Relaxed crystal structures

VMoTe2Cl2 (P3m1), relaxed in r2SCAN+rVV10:
{"group": "P3m1", "cell": {"a": 3.541, "c": 13.198}, "sites": [["Mo", "1a", 0, 0, 0], ["Te", "1b", "1/3", "2/3", 0.1359], ["Te", "1b", "1/3", "2/3", 0.8641], ["V", "1b", "1/3", "2/3", 0.4988], ["Cl", "1a", 0, 0, 0.3931], ["Cl", "1c", "2/3", "1/3", 0.6046]]}

VGa3Sb4 (P-43m), relaxed in r2SCAN+rVV10:
{"group": "P-43m", "cell": {"a": 6.133}, "sites": [["V", "1a", 0, 0, 0], ["Ga", "3c", 0, 0.5, 0.5], ["Sb", "4e", 0.251, 0.251, 0.251]]}

Cu3VSeS3 (R3m), relaxed in r2SCAN+rVV10:
{"group": "R3m", "cell": {"a": 7.684, "c": 9.16}, "sites": [["V", "3a", 0, 0, 0], ["Se", "3a", 0, 0, 0.2559], ["Cu", "9b", -0.1693, 0.1693, 0.1642], ["S", "9b", -0.156, 0.156, -0.082]]}

Cu3VTeS3 (R3m), relaxed in r2SCAN+rVV10:
{"group": "R3m", "cell": {"a": 7.875, "c": 9.094}, "sites": [["V", "3a", 0, 0, 0], ["Te", "3a", 0, 0, 0.2809], ["Cu", "9b", -0.171, 0.171, 0.1639], ["S", "9b", -0.1519, 0.1519, -0.0829]]}

Cu6V2SeS7 (R3m), relaxed in r2SCAN+rVV10:
{"group": "R3m", "cell": {"a": 7.615, "c": 18.405}, "sites": [["V", "3a", 0, 0, 0], ["V", "3a", 0, 0, 0.5001], ["Se", "3a", 0, 0, 0.1275], ["S", "3a", 0, 0, 0.62], ["Cu", "9b", 0.1699, -0.1699, 0.0818], ["Cu", "9b", 0.1661, -0.1661, 0.5837], ["S", "9b", 0.1575, -0.1575, -0.0406], ["S", "9b", 0.1576, -0.1576, 0.4599]]}

Cu3VSeS3 (Cmc21), relaxed in r2SCAN+rVV10:
{"group": "Cmc2_1", "cell": {"a": 7.683, "b": 7.548, "c": 10.767}, "sites": [["V", "4a", 0, 0.0077, 0], ["Cu", "4a", 0, -0.007, 0.2514], ["Cu", "8b", 0.2538, 0.2566, -0.0026], ["Se", "4a", 0, 0.2589, 0.1281], ["S", "4a", 0, -0.2346, 0.1149], ["S", "8b", 0.234, 0.0079, -0.119]]}

Cu3VSeS3 (Pmn21), relaxed in r2SCAN+rVV10:
{"group": "Pmn2_1", "cell": {"a": 7.353, "b": 6.36, "c": 6.231}, "sites": [["V", "2a", 0, 0.8291, 0], ["Cu", "2a", 0, 0.1779, 0.5286], ["Cu", "4b", 0.2352, 0.3385, 0.0304], ["Se", "2a", 0, 0.8279, 0.3676], ["S", "2a", 0, 0.1547, 0.8888], ["S", "4b", 0.2526, 0.3329, 0.3913]]}
